Relaxed surfaces of BaMgMn2O6 (P-31m)

Miller indices refer to the conventional cell with roughly a = 5.0 Å, c = 6.3 Å. A slab's termination, or an adsorbate's site, needn't be the most stable one. Unless it was free, the lattice is the bulk crystal's, which may come from another functional.

A (0001) slab (2 Ba, 2 Mg, 4 Mn and 12 O atoms, net moment 11.9 μB), relaxed in r2SCAN with the first 7 atoms held:
20
Lattice="4.9763 0 0 -2.4881 4.3096 0 0 0 26.1711" pbc="T T F"
Mg 0 0 11.015
Mn 2.488 1.437 11.015
Mn 0 2.873 11.015
O 1.759 0 12.04
O -0.88 1.524 12.04
O 1.608 2.786 12.04
Ba 0 0 14.131
Ba 0 0 8.061
O 3.239 0 9.949
O 0.869 1.505 9.949
O -1.619 2.805 9.949
O 3.256 0 16.019
O 0.86 1.49 16.019
O -1.628 2.82 16.019
Mn 2.488 1.437 17.035
Mn 0 2.873 17.035
Mg 0 0 17.412
O 1.868 0 18.016
O -0.934 1.618 18.016
O 1.554 2.692 18.016

A (2-1-12) slab (6 Ba, 6 Mg, 12 Mn and 36 O atoms, net moment 36 μB), relaxed in r2SCAN:
60
Lattice="7.9741 0 0 0 8.6191 0 0 0 25.6611" pbc="T T F"
O 4.664 2.755 7.915
Mg 3.32 4.31 7.874
O 4.664 5.864 7.915
O 2.234 0 7.962
Ba 7.197 0 8.14
O 2.086 2.72 8.054
O 2.086 5.899 8.054
O 4.698 0 8.202
Mn 3.485 1.446 8.212
Mn 3.485 7.173 8.212
O 0.523 4.31 9.818
Ba 5.776 4.31 9.77
Mg 1.764 0 9.923
O 0.405 1.516 9.942
Mn 1.765 2.89 9.894
Mn 1.765 5.729 9.894
O 0.405 7.104 9.942
O 3.143 1.524 9.989
O 3.018 4.31 9.981
O 3.143 7.095 9.989
O 6.913 0 11.788
O 1.535 2.789 11.797
Mg 0.178 4.31 11.842
O 1.535 5.83 11.797
O 1.448 0 11.922
Mn 0.195 1.438 11.855
O 6.825 2.784 11.908
O 6.825 5.835 11.908
Mn 0.195 7.181 11.855
Ba 4.143 0 12.017
Ba 2.699 4.31 13.644
O 5.395 4.31 13.739
Mg 6.664 0 13.819
O 0.017 1.525 13.753
Mn 6.647 2.872 13.806
Mn 6.647 5.747 13.806
O 0.017 7.094 13.753
O 5.307 1.52 13.864
O 7.903 4.31 13.873
O 5.307 7.099 13.864
O 3.824 0 15.68
O 3.699 2.786 15.672
O 6.437 2.794 15.72
Mg 5.078 4.31 15.738
O 3.699 5.834 15.672
O 6.437 5.825 15.72
O 6.319 0 15.843
Mn 5.077 1.42 15.768
Mn 5.077 7.2 15.768
Ba 1.066 0 15.891
Mn 3.357 2.863 17.449
Mn 3.357 5.756 17.449
O 2.145 4.31 17.459
Ba 7.619 4.31 17.521
O 4.756 1.589 17.607
O 4.756 7.03 17.607
O 2.178 1.555 17.746
O 4.608 4.31 17.699
O 2.178 7.064 17.746
Mg 3.522 0 17.787
